Relaxed structures from a DFT study of the reaction N-H* + InMe3 → N-InMe2* + CH4 (first ligand exchange) on TiN(111), with a full layer of NH in the places of the next N

They can include metastable forms and reference structures, such as a clean host or a free molecule. Learned potentials proposed many of the starting structures, and made any amorphous part.

A slab (C3H21InN48O12Ti48), relaxed in r2SCAN+rVV10 with the first 48 atoms held:
133
Lattice="10.3475 0 0 -5.1737 8.9612 0 0 0 27.5" pbc="T T F"
O 1.725 0 6
O 6.898 0 6
O -0.862 1.494 6
O 4.311 1.494 6
O 1.725 2.987 6
O 6.898 2.987 6
O -0.862 4.481 6
O 4.311 4.481 6
O -3.449 5.974 6
O 1.725 5.974 6
O -0.862 7.468 6
O 4.312 7.468 6
Ti 3.449 0 6.95
Ti 8.623 0 6.95
Ti 0.862 1.494 6.95
Ti 6.036 1.494 6.95
Ti -1.725 2.987 6.95
Ti 3.449 2.987 6.95
Ti 0.862 4.481 6.95
Ti 6.036 4.481 6.95
Ti -1.725 5.974 6.95
Ti 3.449 5.974 6.95
Ti -4.311 7.468 6.95
Ti 0.862 7.468 6.95
N 0 0 8.169
N 5.174 0 8.169
N 2.587 1.494 8.169
N 7.761 1.494 8.169
N 0 2.987 8.169
N 5.174 2.987 8.169
N -2.587 4.481 8.169
N 2.587 4.481 8.169
N 0 5.974 8.169
N 5.174 5.974 8.169
N -2.587 7.468 8.169
N 2.587 7.468 8.169
Ti 1.725 0 9.389
Ti 6.898 0 9.389
Ti -0.862 1.494 9.389
Ti 4.311 1.494 9.389
Ti 1.725 2.987 9.389
Ti 6.898 2.987 9.389
Ti -0.862 4.481 9.389
Ti 4.311 4.481 9.389
Ti -3.449 5.974 9.389
Ti 1.725 5.974 9.389
Ti -0.862 7.468 9.389
Ti 4.312 7.468 9.389
N 3.451 0 10.612
N 0.862 1.494 10.609
N 6.036 1.492 10.612
N -1.725 2.987 10.608
N 3.449 2.988 10.609
N 0.862 4.483 10.612
N 6.036 4.481 10.609
N -1.722 5.975 10.612
N 3.448 5.976 10.612
N -4.31 7.468 10.608
N 0.862 7.468 10.614
N 3.448 8.96 10.612
Ti 2.587 1.498 11.829
Ti 7.761 1.494 11.835
Ti -0.003 2.986 11.829
Ti 5.171 2.99 11.828
Ti 2.587 4.481 11.835
Ti 7.76 4.477 11.828
Ti 0.004 5.98 11.845
Ti 5.178 5.977 11.828
Ti -2.587 7.468 11.835
Ti 2.581 7.468 11.845
Ti -5.17 8.96 11.828
Ti 0.003 8.957 11.844
N 1.723 0 13.047
N -0.861 1.494 13.047
N 4.311 1.494 13.046
N 1.725 2.985 13.047
N 6.899 2.988 13.047
N -0.863 4.48 13.046
N 4.313 4.48 13.047
N 6.897 5.974 13.047
N 4.312 7.468 13.046
N 1.72 5.982 13.066
N -0.853 7.468 13.065
N 1.72 8.953 13.065
Ti 8.622 0.013 14.273
Ti 0.863 1.495 14.279
Ti 6.047 1.499 14.273
Ti -1.718 2.999 14.286
Ti 3.456 2.977 14.285
Ti 0.874 4.477 14.274
Ti 6.036 4.481 14.279
Ti -1.734 5.982 14.272
Ti 3.448 5.964 14.274
Ti 6.024 7.469 14.285
Ti -1.733 8.955 14.274
Ti 0.863 7.468 14.368
N 7.768 1.506 15.338
N 2.594 4.469 15.337
N -2.601 7.468 15.338
N 5.168 0.01 15.379
N 10.342 0.001 15.356
N 2.59 1.489 15.356
N 0.003 2.992 15.356
N 5.177 2.983 15.356
N -2.584 4.486 15.356
N -0.006 5.965 15.379
N 5.168 5.974 15.356
N 2.598 7.467 15.379
H 0.021 0.013 16.371
H 5.032 0.247 16.356
H 2.567 1.505 16.371
H 7.765 1.501 16.351
H 0 2.964 16.371
H 5.175 3.008 16.37
H 2.592 4.474 16.35
H 7.741 4.472 16.371
H -0.149 5.72 16.354
H 5.193 5.964 16.37
H -2.595 7.467 16.351
H 2.874 7.475 16.355
H 8.142 0.302 18.029
H 1.376 4.722 18.03
H -1.758 8.378 18.032
H 6.61 1.209 18.073
H 2.927 5.596 18.082
H -1.781 6.597 18.074
In 0.861 7.453 18.108
C 7.141 0.338 18.46
C 1.906 5.572 18.465
C -1.29 7.49 18.463
H 7.244 0.461 19.542
H 1.955 5.419 19.547
H -1.447 7.518 19.544

A slab (C3H21InN48O12Ti48), relaxed in r2SCAN+rVV10 with the first 48 atoms held:
133
Lattice="10.3475 0 0 -5.1737 8.9612 0 0 0 27.5" pbc="T T F"
O 1.725 0 6
O 6.898 0 6
O -0.862 1.494 6
O 4.311 1.494 6
O 1.725 2.987 6
O 6.898 2.987 6
O -0.862 4.481 6
O 4.311 4.481 6
O -3.449 5.974 6
O 1.725 5.974 6
O -0.862 7.468 6
O 4.312 7.468 6
Ti 3.449 0 6.95
Ti 8.623 0 6.95
Ti 0.862 1.494 6.95
Ti 6.036 1.494 6.95
Ti -1.725 2.987 6.95
Ti 3.449 2.987 6.95
Ti 0.862 4.481 6.95
Ti 6.036 4.481 6.95
Ti -1.725 5.974 6.95
Ti 3.449 5.974 6.95
Ti -4.311 7.468 6.95
Ti 0.862 7.468 6.95
N 0 0 8.169
N 5.174 0 8.169
N 2.587 1.494 8.169
N 7.761 1.494 8.169
N 0 2.987 8.169
N 5.174 2.987 8.169
N -2.587 4.481 8.169
N 2.587 4.481 8.169
N 0 5.974 8.169
N 5.174 5.974 8.169
N -2.587 7.468 8.169
N 2.587 7.468 8.169
Ti 1.725 0 9.389
Ti 6.898 0 9.389
Ti -0.862 1.494 9.389
Ti 4.311 1.494 9.389
Ti 1.725 2.987 9.389
Ti 6.898 2.987 9.389
Ti -0.862 4.481 9.389
Ti 4.311 4.481 9.389
Ti -3.449 5.974 9.389
Ti 1.725 5.974 9.389
Ti -0.862 7.468 9.389
Ti 4.312 7.468 9.389
N 3.449 0.001 10.608
N 0.861 1.493 10.608
N 6.038 1.494 10.608
N -1.722 2.987 10.611
N 3.449 2.989 10.61
N 0.863 4.482 10.612
N 6.038 4.482 10.61
N -1.724 5.975 10.61
N 3.447 5.974 10.613
N 0.862 7.47 10.613
N 6.034 7.466 10.613
N 3.449 8.959 10.613
Ti 0.002 0.006 11.83
Ti 5.17 0.013 11.834
Ti 2.581 1.493 11.825
Ti 7.759 1.494 11.83
Ti 0.004 2.981 11.835
Ti 5.178 2.988 11.827
Ti -2.583 4.483 11.83
Ti 2.587 4.485 11.839
Ti 0.002 5.973 11.837
Ti 5.169 5.971 11.841
Ti -2.585 7.468 11.826
Ti 2.59 7.463 11.844
N 1.723 0.001 13.048
N 4.312 1.498 13.045
N 1.722 2.989 13.047
N 6.9 2.986 13.049
N -0.862 4.48 13.048
N -3.449 5.976 13.047
N -0.864 7.47 13.046
N 6.899 0.002 13.051
N -0.861 1.493 13.052
N 4.31 4.487 13.052
N 1.732 5.97 13.066
N 4.304 7.454 13.063
Ti 3.476 2.97 14.226
Ti 3.449 0.003 14.278
Ti 8.63 0.006 14.282
Ti 0.872 1.503 14.291
Ti 6.047 1.493 14.295
Ti -1.715 2.993 14.282
Ti 0.85 4.495 14.284
Ti 6.038 4.473 14.28
Ti -1.734 5.983 14.289
Ti 0.858 7.473 14.279
Ti 6.03 7.468 14.284
Ti 3.439 5.954 14.351
N 5.175 2.986 15.35
N -0.019 5.983 15.328
N 5.186 5.97 15.343
N 0.004 0.003 15.353
N 5.173 0.003 15.353
N 2.592 1.506 15.351
N 7.766 1.494 15.356
N 0.008 2.991 15.362
N -2.586 4.483 15.351
N -2.59 7.474 15.352
N 2.583 7.48 15.357
N 2.561 4.505 15.462
H 2.584 3.703 16.098
H 0.02 5.979 16.34
H 0.029 0.017 16.368
H 5.152 0 16.368
H 2.618 1.439 16.364
H 7.775 1.507 16.371
H -0.001 2.997 16.377
H 5.149 2.998 16.365
H 7.753 4.488 16.366
H 5.188 5.966 16.356
H -2.591 7.476 16.367
H 2.568 7.579 16.368
H 4.455 7.312 17.827
In 2.563 5.234 17.89
H 0.614 7.271 17.915
H 1.716 2.57 18.098
H 3.493 2.592 18.085
H -0.185 5.733 18.313
H 5.274 5.833 18.374
C 0.731 6.316 18.432
C 4.343 6.403 18.421
C 2.601 3.107 18.451
H 2.61 3.042 19.541
H 0.838 6.533 19.499
H 4.201 6.703 19.462

A slab (C3H21InN48O12Ti48), relaxed in r2SCAN+rVV10 with the first 48 atoms held:
133
Lattice="10.3475 0 0 -5.1737 8.9612 0 0 0 27.5" pbc="T T F"
O 1.725 0 6
O 6.898 0 6
O -0.862 1.494 6
O 4.312 1.494 6
O 1.725 2.987 6
O 6.898 2.987 6
O -0.862 4.481 6
O 4.312 4.481 6
O -3.449 5.974 6
O 1.725 5.974 6
O -0.862 7.468 6
O 4.312 7.468 6
Ti 3.449 0 6.95
Ti 8.623 0 6.95
Ti 0.862 1.494 6.95
Ti 6.036 1.494 6.95
Ti -1.725 2.987 6.95
Ti 3.449 2.987 6.95
Ti 0.862 4.481 6.95
Ti 6.036 4.481 6.95
Ti -1.725 5.974 6.95
Ti 3.449 5.974 6.95
Ti -4.312 7.468 6.95
Ti 0.862 7.468 6.95
N 0 0 8.17
N 5.174 0 8.17
N 2.587 1.494 8.17
N 7.761 1.494 8.17
N 0 2.987 8.17
N 5.174 2.987 8.17
N -2.587 4.481 8.17
N 2.587 4.481 8.17
N 0 5.974 8.17
N 5.174 5.974 8.17
N -2.587 7.468 8.17
N 2.587 7.468 8.17
Ti 1.725 0 9.389
Ti 6.898 0 9.389
Ti -0.862 1.494 9.389
Ti 4.312 1.494 9.389
Ti 1.725 2.987 9.389
Ti 6.898 2.987 9.389
Ti -0.862 4.481 9.389
Ti 4.312 4.481 9.389
Ti -3.449 5.974 9.389
Ti 1.725 5.974 9.389
Ti -0.862 7.468 9.389
Ti 4.312 7.468 9.389
N 3.451 0 10.612
N 8.622 -0.001 10.612
N 0.863 1.494 10.609
N 6.036 1.492 10.613
N -1.724 2.987 10.609
N 3.449 2.988 10.608
N 0.862 4.483 10.613
N 6.036 4.481 10.608
N -1.722 5.975 10.612
N 3.448 5.976 10.613
N -4.311 7.468 10.608
N 0.863 7.468 10.614
Ti 2.586 1.498 11.829
Ti 7.762 1.494 11.835
Ti -0.002 2.985 11.829
Ti 5.172 2.992 11.829
Ti 2.588 4.48 11.836
Ti 7.76 4.478 11.828
Ti 0.004 5.98 11.845
Ti 5.178 5.976 11.829
Ti -2.588 7.468 11.835
Ti 2.581 7.47 11.844
Ti -5.169 8.96 11.828
Ti 0.004 8.956 11.844
N 1.724 0 13.047
N -0.861 1.494 13.047
N 4.311 1.494 13.046
N 1.725 2.986 13.047
N 6.899 2.988 13.047
N -0.863 4.48 13.046
N 4.313 4.48 13.048
N 6.897 5.974 13.048
N 4.312 7.468 13.046
N 1.721 5.982 13.065
N -0.854 7.468 13.065
N 1.72 8.954 13.066
Ti 8.623 0.014 14.273
Ti 0.863 1.495 14.279
Ti 6.047 1.498 14.274
Ti -1.718 2.999 14.285
Ti 3.456 2.977 14.286
Ti 0.874 4.477 14.273
Ti 6.036 4.481 14.279
Ti -1.734 5.981 14.274
Ti 3.449 5.964 14.274
Ti 6.024 7.47 14.286
Ti -1.733 8.954 14.274
Ti 0.864 7.468 14.365
N 7.768 1.507 15.338
N 2.594 4.469 15.337
N -2.6 7.468 15.339
N 5.169 0.009 15.379
N 10.342 0.001 15.356
N 2.591 1.488 15.356
N 0.003 2.992 15.356
N 5.177 2.982 15.356
N -2.584 4.486 15.357
N -0.004 5.965 15.378
N 5.168 5.975 15.356
N 2.598 7.469 15.378
H 0.017 0.013 16.371
H 5.032 0.239 16.358
H 2.569 1.503 16.371
H 7.764 1.502 16.352
H 0 2.97 16.37
H 5.175 3.006 16.371
H 2.589 4.475 16.35
H 7.739 4.465 16.371
H -0.143 5.733 16.357
H 5.193 5.964 16.371
H -2.595 7.466 16.352
H 2.873 7.47 16.355
H 2.983 5.648 18.038
H -1.74 6.551 18.041
H 8.123 0.36 18.072
H 6.572 1.235 18.056
H 1.447 4.746 18.09
In 0.882 7.466 18.121
H -1.756 8.332 18.071
C 7.109 0.382 18.473
C 1.982 5.617 18.473
C -1.27 7.439 18.468
H -1.431 7.419 19.549
H 7.178 0.523 19.556
H 2.09 5.497 19.555

A slab (C2H17InN48O12Ti48), relaxed in r2SCAN+rVV10 with the first 48 atoms held:
128
Lattice="10.3475 0 0 -5.1737 8.9612 0 0 0 27.5" pbc="T T F"
O 1.725 0 6
O 6.898 0 6
O -0.862 1.494 6
O 4.311 1.494 6
O 1.725 2.987 6
O 6.898 2.987 6
O -0.862 4.481 6
O 4.311 4.481 6
O -3.449 5.974 6
O 1.725 5.974 6
O -0.862 7.468 6
O 4.312 7.468 6
Ti 3.449 0 6.95
Ti 8.623 0 6.95
Ti 0.862 1.494 6.95
Ti 6.036 1.494 6.95
Ti -1.725 2.987 6.95
Ti 3.449 2.987 6.95
Ti 0.862 4.481 6.95
Ti 6.036 4.481 6.95
Ti -1.725 5.974 6.95
Ti 3.449 5.974 6.95
Ti -4.311 7.468 6.95
Ti 0.862 7.468 6.95
N 0 0 8.169
N 5.174 0 8.169
N 2.587 1.494 8.169
N 7.761 1.494 8.169
N 0 2.987 8.169
N 5.174 2.987 8.169
N -2.587 4.481 8.169
N 2.587 4.481 8.169
N 0 5.974 8.169
N 5.174 5.974 8.169
N -2.587 7.468 8.169
N 2.587 7.468 8.169
Ti 1.725 0 9.389
Ti 6.898 0 9.389
Ti -0.862 1.494 9.389
Ti 4.311 1.494 9.389
Ti 1.725 2.987 9.389
Ti 6.898 2.987 9.389
Ti -0.862 4.481 9.389
Ti 4.311 4.481 9.389
Ti -3.449 5.974 9.389
Ti 1.725 5.974 9.389
Ti -0.862 7.468 9.389
Ti 4.312 7.468 9.389
N 3.453 0.003 10.611
N 8.623 -0.001 10.608
N 0.865 1.495 10.611
N 6.034 1.496 10.612
N 3.448 2.989 10.612
N 8.622 2.985 10.608
N 0.861 4.477 10.613
N 6.031 4.481 10.608
N -1.723 5.973 10.608
N 3.447 5.975 10.611
N -4.309 7.47 10.604
N 0.865 7.465 10.609
Ti 2.594 1.495 11.835
Ti 7.758 1.492 11.834
Ti -0.011 2.977 11.835
Ti 5.171 2.986 11.838
Ti 2.585 4.484 11.847
Ti 7.757 4.476 11.813
Ti 0.003 5.978 11.837
Ti 5.18 5.982 11.826
Ti -2.584 7.472 11.825
Ti 2.583 7.474 11.837
Ti -5.172 8.958 11.828
Ti 0.01 8.955 11.828
N 1.727 0.002 13.047
N 6.9 2.984 13.048
N -0.856 4.475 13.043
N -3.446 5.971 13.035
N -0.861 7.474 13.045
N 4.308 7.459 13.045
N 4.307 1.505 13.057
N 9.482 1.484 13.051
N 1.728 2.987 13.058
N 4.307 4.483 13.055
N 1.722 5.981 13.056
N 1.72 8.958 13.057
Ti 8.644 0.012 14.244
Ti 0.863 1.494 14.282
Ti 6.038 1.483 14.285
Ti 8.618 2.984 14.283
Ti 0.885 4.477 14.314
Ti 6.035 4.482 14.272
Ti -1.735 5.967 14.256
Ti 3.462 5.968 14.283
Ti -4.306 7.478 14.268
Ti 0.858 7.459 14.291
Ti -1.719 8.955 14.284
Ti 3.428 3.028 14.368
N 7.759 4.479 15.348
N -0.023 5.966 15.328
N 5.197 5.979 15.328
N -2.585 7.461 15.345
N 2.586 1.482 15.359
N 7.763 1.477 15.359
N -0.01 2.983 15.355
N 5.184 2.988 15.359
N 2.584 4.479 15.352
N 0.001 8.957 15.364
N 5.174 8.956 15.352
N 2.557 7.411 15.495
H 2.672 8.1 16.24
H -0.138 5.998 16.333
H 5.273 6.005 16.337
H 5.169 0 16.379
H 2.572 1.469 16.374
H 7.775 1.549 16.372
H 0.001 2.987 16.369
H 5.213 2.999 16.374
H -2.59 4.501 16.362
H -2.591 7.441 16.36
H -5.159 8.954 16.367
In 2.542 5.675 17.142
H 5.049 4.923 18.128
H 0.035 4.964 18.151
H 0.217 6.724 18.262
H 4.878 6.677 18.308
C 4.35 5.722 18.386
C 0.737 5.77 18.378
H 4.051 5.591 19.427
H 1.04 5.677 19.422

A slab (C2H17InN48O12Ti48), relaxed in r2SCAN+rVV10 with the first 48 atoms held:
128
Lattice="10.3475 0 0 -5.1737 8.9612 0 0 0 27.5" pbc="T T F"
O 1.725 0 6
O 6.898 0 6
O -0.862 1.494 6
O 4.311 1.494 6
O 1.725 2.987 6
O 6.898 2.987 6
O -0.862 4.481 6
O 4.311 4.481 6
O -3.449 5.974 6
O 1.725 5.974 6
O -0.862 7.468 6
O 4.312 7.468 6
Ti 3.449 0 6.95
Ti 8.623 0 6.95
Ti 0.862 1.494 6.95
Ti 6.036 1.494 6.95
Ti -1.725 2.987 6.95
Ti 3.449 2.987 6.95
Ti 0.862 4.481 6.95
Ti 6.036 4.481 6.95
Ti -1.725 5.974 6.95
Ti 3.449 5.974 6.95
Ti -4.311 7.468 6.95
Ti 0.862 7.468 6.95
N 0 0 8.169
N 5.174 0 8.169
N 2.587 1.494 8.169
N 7.761 1.494 8.169
N 0 2.987 8.169
N 5.174 2.987 8.169
N -2.587 4.481 8.169
N 2.587 4.481 8.169
N 0 5.974 8.169
N 5.174 5.974 8.169
N -2.587 7.468 8.169
N 2.587 7.468 8.169
Ti 1.725 0 9.389
Ti 6.898 0 9.389
Ti -0.862 1.494 9.389
Ti 4.311 1.494 9.389
Ti 1.725 2.987 9.389
Ti 6.898 2.987 9.389
Ti -0.862 4.481 9.389
Ti 4.311 4.481 9.389
Ti -3.449 5.974 9.389
Ti 1.725 5.974 9.389
Ti -0.862 7.468 9.389
Ti 4.312 7.468 9.389
N 3.451 -0.001 10.609
N 8.621 0.001 10.612
N 0.865 1.496 10.605
N 6.039 1.491 10.61
N -1.724 2.986 10.609
N 3.453 2.99 10.612
N 0.865 4.482 10.612
N 6.034 4.483 10.613
N -1.726 5.971 10.609
N 3.448 5.976 10.614
N 0.861 7.464 10.614
N 6.03 7.468 10.61
Ti 0.006 0.009 11.827
Ti 5.178 0.004 11.838
Ti 2.589 1.498 11.826
Ti 7.757 1.5 11.836
Ti 0.001 2.984 11.829
Ti 5.183 2.981 11.828
Ti 2.594 4.482 11.837
Ti 7.759 4.479 11.836
Ti -0.011 5.966 11.836
Ti 5.171 5.973 11.841
Ti -2.592 7.462 11.815
Ti 2.585 7.472 11.848
N 4.313 1.5 13.046
N 9.482 1.486 13.046
N 1.727 2.989 13.047
N -3.447 5.972 13.05
N -0.855 7.462 13.044
N -3.447 8.958 13.036
N 6.896 0.007 13.057
N 6.894 2.983 13.056
N -0.865 4.472 13.052
N 4.307 4.492 13.059
N 1.728 5.974 13.06
N 4.307 7.47 13.055
Ti -1.703 2.996 14.245
Ti 0.87 1.504 14.268
Ti 6.032 1.484 14.29
Ti 3.457 2.983 14.283
Ti 0.862 4.481 14.283
Ti 6.038 4.471 14.285
Ti -1.731 5.969 14.284
Ti -4.311 7.47 14.274
Ti 0.885 7.464 14.315
Ti -1.733 8.954 14.256
Ti 3.463 8.954 14.283
Ti 3.427 6.014 14.369
N 0.022 0.005 15.33
N 2.589 1.488 15.345
N -2.589 7.467 15.348
N -0.023 8.954 15.329
N 0.001 2.981 15.353
N 5.175 2.982 15.363
N 2.586 4.47 15.36
N 7.763 4.463 15.36
N -0.011 5.97 15.356
N 5.184 5.973 15.36
N 2.584 7.466 15.353
N 7.731 1.439 15.497
H 7.834 2.128 16.243
H 0.1 0.038 16.339
H 5.039 0.028 16.334
H 2.587 1.469 16.36
H 0.014 2.977 16.368
H 5.168 2.988 16.378
H -2.573 4.537 16.373
H 2.571 4.453 16.375
H 0.002 5.975 16.371
H 5.213 5.986 16.374
H -2.59 7.49 16.363
In 2.549 8.658 17.142
H 5.054 7.86 18.091
H 0.036 7.967 18.157
H 5.404 0.766 18.254
H -0.29 0.643 18.354
C 4.357 8.647 18.386
C 0.744 8.77 18.377
H 4.057 8.468 19.42
H 1.047 8.684 19.422

A slab (C2H17InN48O12Ti48), relaxed in r2SCAN+rVV10 with the first 48 atoms held:
128
Lattice="10.3475 0 0 -5.1737 8.9612 0 0 0 27.5" pbc="T T F"
O 1.725 0 6
O 6.898 0 6
O -0.862 1.494 6
O 4.311 1.494 6
O 1.725 2.987 6
O 6.898 2.987 6
O -0.862 4.481 6
O 4.311 4.481 6
O -3.449 5.974 6
O 1.725 5.974 6
O -0.862 7.468 6
O 4.312 7.468 6
Ti 3.449 0 6.95
Ti 8.623 0 6.95
Ti 0.862 1.494 6.95
Ti 6.036 1.494 6.95
Ti -1.725 2.987 6.95
Ti 3.449 2.987 6.95
Ti 0.862 4.481 6.95
Ti 6.036 4.481 6.95
Ti -1.725 5.974 6.95
Ti 3.449 5.974 6.95
Ti -4.311 7.468 6.95
Ti 0.862 7.468 6.95
N 0 0 8.169
N 5.174 0 8.169
N 2.587 1.494 8.169
N 7.761 1.494 8.169
N 0 2.987 8.169
N 5.174 2.987 8.169
N -2.587 4.481 8.169
N 2.587 4.481 8.169
N 0 5.974 8.169
N 5.174 5.974 8.169
N -2.587 7.468 8.169
N 2.587 7.468 8.169
Ti 1.725 0 9.389
Ti 6.898 0 9.389
Ti -0.862 1.494 9.389
Ti 4.311 1.494 9.389
Ti 1.725 2.987 9.389
Ti 6.898 2.987 9.389
Ti -0.862 4.481 9.389
Ti 4.311 4.481 9.389
Ti -3.449 5.974 9.389
Ti 1.725 5.974 9.389
Ti -0.862 7.468 9.389
Ti 4.312 7.468 9.389
N 3.449 0 10.608
N 0.862 1.494 10.61
N 6.038 1.49 10.611
N -1.724 2.986 10.61
N 3.449 2.989 10.61
N 0.864 4.485 10.61
N 6.035 4.48 10.61
N -1.725 5.974 10.608
N 3.449 5.976 10.613
N 0.863 7.468 10.612
N 6.034 7.468 10.612
N 3.45 8.96 10.614
Ti 0.004 0.004 11.836
Ti 5.17 0.002 11.834
Ti 2.587 1.496 11.831
Ti 7.76 1.496 11.839
Ti 0.003 2.992 11.823
Ti 5.176 2.983 11.824
Ti 2.587 4.479 11.839
Ti 7.76 4.48 11.83
Ti -0.004 5.974 11.833
Ti 5.176 5.971 11.835
Ti -2.586 7.468 11.83
Ti 2.583 7.468 11.847
N 1.725 0 13.048
N 4.314 1.497 13.047
N 1.725 2.986 13.049
N 6.897 2.988 13.049
N -0.861 4.477 13.045
N 6.897 5.973 13.047
N -0.854 7.468 13.05
N 6.896 0 13.056
N 9.483 1.488 13.051
N 4.308 4.486 13.052
N 1.723 5.974 13.056
N 4.311 7.467 13.056
Ti 0.871 1.501 14.279
Ti 6.045 1.488 14.279
Ti -1.714 2.993 14.278
Ti 3.46 2.982 14.281
Ti 0.87 4.487 14.279
Ti 6.044 4.474 14.28
Ti -1.736 5.98 14.26
Ti 3.44 5.995 14.327
Ti -4.311 7.468 14.284
Ti 0.859 7.469 14.304
Ti 3.441 8.943 14.324
Ti -1.736 8.955 14.26
N 2.606 7.468 15.344
N 0.012 0.008 15.355
N 2.596 1.49 15.355
N 7.77 1.502 15.35
N 0.005 2.993 15.357
N 5.179 2.98 15.359
N -2.577 4.483 15.354
N 2.594 4.473 15.353
N -0.001 5.975 15.38
N 5.184 5.967 15.357
N -2.589 7.467 15.35
N 0.004 8.957 15.393
H 4.926 0.229 16.348
H -0.227 5.772 16.347
H 0.018 0.01 16.37
H 2.569 1.503 16.369
H 7.759 1.548 16.362
H 0 2.971 16.372
H 5.174 3.009 16.373
H 2.578 4.435 16.366
H 7.75 4.473 16.369
H 5.199 5.966 16.371
H -2.578 7.47 16.365
In 1.726 7.5 17.237
H 6.221 1.154 17.905
H 0.976 4.881 17.854
C 6.835 0.391 18.384
C 1.557 5.644 18.372
H 7.848 0.787 18.492
H 2.56 5.247 18.549
H 1.099 5.843 19.342
H 6.443 0.192 19.382

A slab (C2H17InN48O12Ti48), relaxed in r2SCAN+rVV10 with the first 48 atoms held:
128
Lattice="10.3475 0 0 -5.1737 8.9612 0 0 0 27.5" pbc="T T F"
O 1.725 0 6
O 6.898 0 6
O -0.862 1.494 6
O 4.312 1.494 6
O 1.725 2.987 6
O 6.898 2.987 6
O -0.862 4.481 6
O 4.312 4.481 6
O -3.449 5.974 6
O 1.725 5.974 6
O -0.862 7.468 6
O 4.312 7.468 6
Ti 3.449 0 6.95
Ti 8.623 0 6.95
Ti 0.862 1.494 6.95
Ti 6.036 1.494 6.95
Ti -1.725 2.987 6.95
Ti 3.449 2.987 6.95
Ti 0.862 4.481 6.95
Ti 6.036 4.481 6.95
Ti -1.725 5.974 6.95
Ti 3.449 5.974 6.95
Ti -4.312 7.468 6.95
Ti 0.862 7.468 6.95
N 0 0 8.17
N 5.174 0 8.17
N 2.587 1.494 8.17
N 7.761 1.494 8.17
N 0 2.987 8.17
N 5.174 2.987 8.17
N -2.587 4.481 8.17
N 2.587 4.481 8.17
N 0 5.974 8.17
N 5.174 5.974 8.17
N -2.587 7.468 8.17
N 2.587 7.468 8.17
Ti 1.725 0 9.389
Ti 6.898 0 9.389
Ti -0.862 1.494 9.389
Ti 4.312 1.494 9.389
Ti 1.725 2.987 9.389
Ti 6.898 2.987 9.389
Ti -0.862 4.481 9.389
Ti 4.312 4.481 9.389
Ti -3.449 5.974 9.389
Ti 1.725 5.974 9.389
Ti -0.862 7.468 9.389
Ti 4.312 7.468 9.389
N 3.451 -0.001 10.61
N 8.621 0.001 10.612
N 0.865 1.496 10.605
N 6.039 1.491 10.611
N -1.724 2.987 10.609
N 3.453 2.99 10.612
N 0.865 4.482 10.614
N 6.034 4.483 10.612
N -1.725 5.971 10.609
N 3.448 5.977 10.615
N 0.862 7.464 10.613
N 6.031 7.468 10.611
Ti 0.006 0.01 11.827
Ti 5.179 0.004 11.838
Ti 2.589 1.498 11.826
Ti 7.758 1.499 11.837
Ti 0.001 2.983 11.83
Ti 5.184 2.982 11.828
Ti 2.595 4.482 11.839
Ti 7.758 4.479 11.836
Ti -0.01 5.966 11.837
Ti 5.171 5.972 11.841
Ti -2.591 7.462 11.816
Ti 2.584 7.473 11.848
N 4.313 1.5 13.045
N 9.482 1.485 13.047
N 1.727 2.988 13.047
N -0.855 7.462 13.045
N -3.446 8.959 13.037
N 6.896 0.008 13.058
N 6.893 2.983 13.056
N -0.865 4.472 13.052
N 4.308 4.492 13.06
N -3.447 5.972 13.05
N 1.729 5.974 13.06
N 4.307 7.47 13.055
Ti -1.704 2.997 14.244
Ti 0.871 1.504 14.27
Ti 6.031 1.484 14.292
Ti 3.457 2.984 14.283
Ti 0.861 4.481 14.281
Ti 6.037 4.472 14.285
Ti -1.731 5.969 14.286
Ti -4.311 7.471 14.274
Ti 0.884 7.463 14.314
Ti -1.733 8.953 14.256
Ti 3.463 8.956 14.283
Ti 3.427 6.016 14.372
N 0.023 0.005 15.33
N 2.589 1.487 15.345
N -2.589 7.467 15.349
N -0.023 8.954 15.33
N 0 2.982 15.353
N 5.175 2.982 15.364
N 2.585 4.47 15.36
N 7.762 4.463 15.361
N -0.01 5.97 15.356
N 5.184 5.975 15.361
N 2.586 7.467 15.355
N 7.729 1.439 15.497
H 7.843 2.128 16.242
H 0.098 0.034 16.339
H 5.036 0.026 16.335
H 2.589 1.468 16.36
H 0.012 2.981 16.367
H 5.17 2.988 16.379
H 2.568 4.449 16.374
H -2.576 4.532 16.373
H 0.006 5.972 16.371
H 5.215 5.988 16.375
H -2.585 7.492 16.364
In 2.54 8.663 17.141
H 0.026 7.921 18.118
H 5.049 7.948 18.153
H -0.309 0.744 18.285
H 5.392 0.714 18.298
C 0.732 8.713 18.376
C 4.345 8.75 18.387
H 1.034 8.578 19.417
H 4.044 8.644 19.431
